Relaxed surfaces of LiTaW3Te2S6 (P63/mmc)

Miller indices refer to the conventional cell with roughly a = 6.6 Å, c = 13.8 Å. A slab's termination, or an adsorbate's site, needn't be the most stable one. Unless it was free, the lattice is the bulk crystal's, which may come from another functional.

A (21-30) slab (10 Li, 60 S, 10 Ta, 20 Te and 30 W atoms), relaxed in r2SCAN with the first 58 atoms held:
130
Lattice="13.5748 0 0 0 17.5092 0 0 0 27.9942" pbc="T T F"
Li 0 1.251 11.831
Ta 3.394 1.251 11.831
Li 6.787 1.251 11.831
Ta 10.181 1.251 11.831
W 10.181 9.963 11.782
W 3.394 10.047 11.879
S 8.637 8.134 12.177
S 11.725 8.134 12.177
S 8.637 16.869 12.195
S 11.725 16.869 12.195
S 1.849 6.243 12.541
S 4.938 6.243 12.541
Te 1.541 15.008 12.553
Te 5.246 15.008 12.553
W 3.394 4.398 12.853
W 3.394 13.069 12.926
W 10.181 13.195 12.902
W 10.181 4.356 12.975
S 8.637 2.511 13.287
S 11.725 2.511 13.287
Te 8.329 11.256 13.275
Te 12.034 11.256 13.275
S 1.849 9.395 13.633
S 4.938 9.395 13.633
S 1.849 0.62 13.651
S 4.938 0.62 13.651
W 10.181 16.217 13.949
Li 0 7.504 13.997
Ta 3.394 7.504 13.997
Li 6.787 7.504 13.997
Ta 10.181 7.504 13.997
W 3.394 16.301 14.046
S 8.637 14.388 14.344
S 11.725 14.388 14.344
S 8.637 5.613 14.361
S 11.725 5.613 14.361
Te 1.541 3.752 14.719
Te 5.246 3.752 14.719
S 1.849 12.497 14.708
S 4.938 12.497 14.708
W 3.394 10.652 15.02
W 3.394 1.813 15.092
W 10.181 1.939 15.068
W 10.181 10.61 15.141
Te 8.329 0 15.441
Te 12.034 0 15.441
S 8.637 8.765 15.453
S 11.725 8.765 15.453
S 1.849 6.874 15.817
S 4.938 6.874 15.817
S 1.849 15.648 15.799
S 4.938 15.648 15.799
W 10.181 4.961 16.115
W 3.394 5.045 16.212
Li 0 13.757 16.163
Ta 3.394 13.757 16.163
Li 6.787 13.757 16.163
Ta 10.181 13.757 16.163
Te 8.264 17.026 7.349
Te 12.098 17.026 7.349
S 8.609 13.521 8.044
S 11.753 13.521 8.044
W 10.181 15.282 8.157
S 1.753 10.869 8.606
S 5.034 10.869 8.606
Te 1.999 7.094 8.726
Te 4.788 7.094 8.726
W 10.181 0.241 8.983
W 3.394 9.43 9.316
S 1.881 14.3 9.303
S 4.906 14.3 9.303
Te 8.268 5.631 9.49
Te 12.095 5.631 9.49
Li 0.012 12.554 9.495
Li 6.776 12.554 9.495
Ta 10.181 12.615 9.727
Ta 3.394 12.423 9.791
S 8.653 1.984 10.007
S 11.71 1.984 10.007
S 8.669 10.693 10.028
S 11.693 10.693 10.028
W 10.181 3.945 10.347
S 1.87 17.489 10.395
S 4.917 17.489 10.395
W 3.394 15.598 10.7
W 10.181 15.711 10.803
W 3.394 7.435 11.036
W 10.181 6.38 11.16
S 8.646 13.881 11.169
S 11.716 13.881 11.169
S 1.863 3.147 11.474
S 4.925 3.147 11.474
S 1.837 11.825 11.566
S 4.95 11.825 11.566
S 8.625 3.183 16.428
S 11.738 3.183 16.428
S 8.65 11.861 16.52
S 11.712 11.861 16.52
S 1.859 1.127 16.825
S 4.929 1.127 16.825
W 3.394 8.628 16.834
W 10.181 7.573 16.958
W 3.394 16.806 17.191
W 10.181 16.919 17.294
W 3.394 11.063 17.647
S 8.658 15.029 17.599
S 11.704 15.029 17.599
S 1.882 4.315 17.966
S 4.906 4.315 17.966
S 1.865 13.024 17.987
S 4.922 13.024 17.987
Ta 10.181 2.584 18.203
Ta 3.394 2.393 18.267
Li 6.799 2.454 18.499
Li 13.563 2.454 18.499
Te 1.48 9.377 18.505
Te 5.307 9.377 18.505
S 8.669 0.708 18.691
S 11.694 0.708 18.691
W 10.181 5.578 18.678
W 3.394 14.767 19.011
Te 8.787 7.913 19.268
Te 11.575 7.913 19.268
S 8.54 4.139 19.388
S 11.822 4.139 19.388
W 3.394 17.235 19.838
S 1.821 1.487 19.951
S 4.966 1.487 19.951
Te 1.477 15.492 20.645
Te 5.31 15.492 20.645

A (11-21) slab (8 Li, 48 S, 8 Ta, 16 Te and 24 W atoms), relaxed in r2SCAN with the first 53 atoms held:
104
Lattice="11.4625 0 0 5.7312 13.9723 0 0 0 30.1238" pbc="T T F"
Li 11.462 11.621 11.847
Te 15.283 13.119 12.212
S 4.768 6.435 12.272
S 10.5 6.429 12.298
S 9.537 13.418 12.285
W 14.36 7.946 12.597
Ta 5.731 0.946 12.651
W 11.527 0.946 12.651
W 8.629 7.919 12.705
S 3.805 2.447 13.017
S 4.768 9.436 13.004
S 10.5 9.43 13.029
Te 9.552 2.746 13.09
Li 5.731 4.243 13.455
Te 13.373 5.741 13.82
S 7.657 6.04 13.893
S 6.694 13.03 13.88
S 12.425 13.023 13.905
W 2.834 0.568 14.204
W 8.565 0.541 14.312
Ta 5.731 7.541 14.258
W 11.398 7.541 14.258
S 0.963 2.058 14.611
S 6.694 2.052 14.637
S 7.657 9.041 14.624
Te 13.373 9.34 14.697
Li 5.731 10.838 15.062
Te 9.552 12.335 15.427
S 4.768 5.645 15.513
S 10.5 5.652 15.487
S 15.268 12.635 15.5
W 8.629 7.162 15.812
W 5.795 0.163 15.866
Ta 11.462 0.163 15.866
W 14.36 7.136 15.92
S 9.537 1.663 16.231
S 4.768 8.646 16.244
S 10.5 8.652 16.218
Te 3.821 1.963 16.304
Li 11.462 3.46 16.669
Te 7.642 4.957 17.034
S 13.388 5.257 17.107
S 6.694 12.24 17.12
S 12.425 12.246 17.094
W 14.296 13.756 17.419
W 5.667 6.757 17.473
Ta 11.462 6.757 17.473
W 8.565 13.73 17.527
S 6.694 1.274 17.826
S 13.388 8.257 17.839
S 0.963 1.268 17.852
Te 7.642 8.557 17.912
Li 11.462 10.054 18.277
S 1.038 0.976 7.484
Te 5.087 3.614 7.859
W 2.904 2.192 8.437
Li 5.734 13.006 8.474
S 12.866 3.851 8.67
Te 6.336 7.475 8.819
Te 9.54 13.651 8.877
S 9.581 0.334 9.046
S 10.093 7.107 9.297
Ta 11.496 1.836 9.536
Te 6.367 10.19 9.53
W 5.262 1.738 9.71
S 9.617 3.313 9.827
W 8.522 8.571 10.147
S 10.094 10.268 10.114
Li 11.397 5.129 10.248
S 12.429 13.91 10.543
S 13.356 6.872 10.677
S 6.713 13.837 10.691
W 2.933 1.303 11.034
W 8.615 1.389 10.973
Ta 11.405 8.324 11.088
S 6.634 2.9 11.308
W 6.241 8.243 11.435
S 13.322 9.839 11.403
S 12.546 2.822 11.507
S 4.66 4.892 18.632
S 9.603 11.835 18.708
W 16.664 13.432 18.698
S 10.573 4.811 18.826
Ta 11.52 13.351 19.036
W 2.809 6.402 19.082
W 8.574 6.328 19.165
S 3.828 0.828 19.439
S 4.757 7.845 19.436
S 10.514 7.77 19.579
Li 5.831 2.607 19.869
S 12.83 11.401 19.999
W 14.4 13.096 19.98
S 7.544 4.38 20.278
W 11.94 5.966 20.429
Ta 5.698 5.911 20.612
Te 5.106 11.488 20.614
S 7.091 0.588 20.826
S 7.65 7.345 21.057
Te 13.413 8.019 21.235
Te 10.841 0.225 21.31
S 4.306 3.825 21.414
W 2.845 5.489 21.69
Te 12.085 4.141 22.326
S 4.663 6.699 22.633
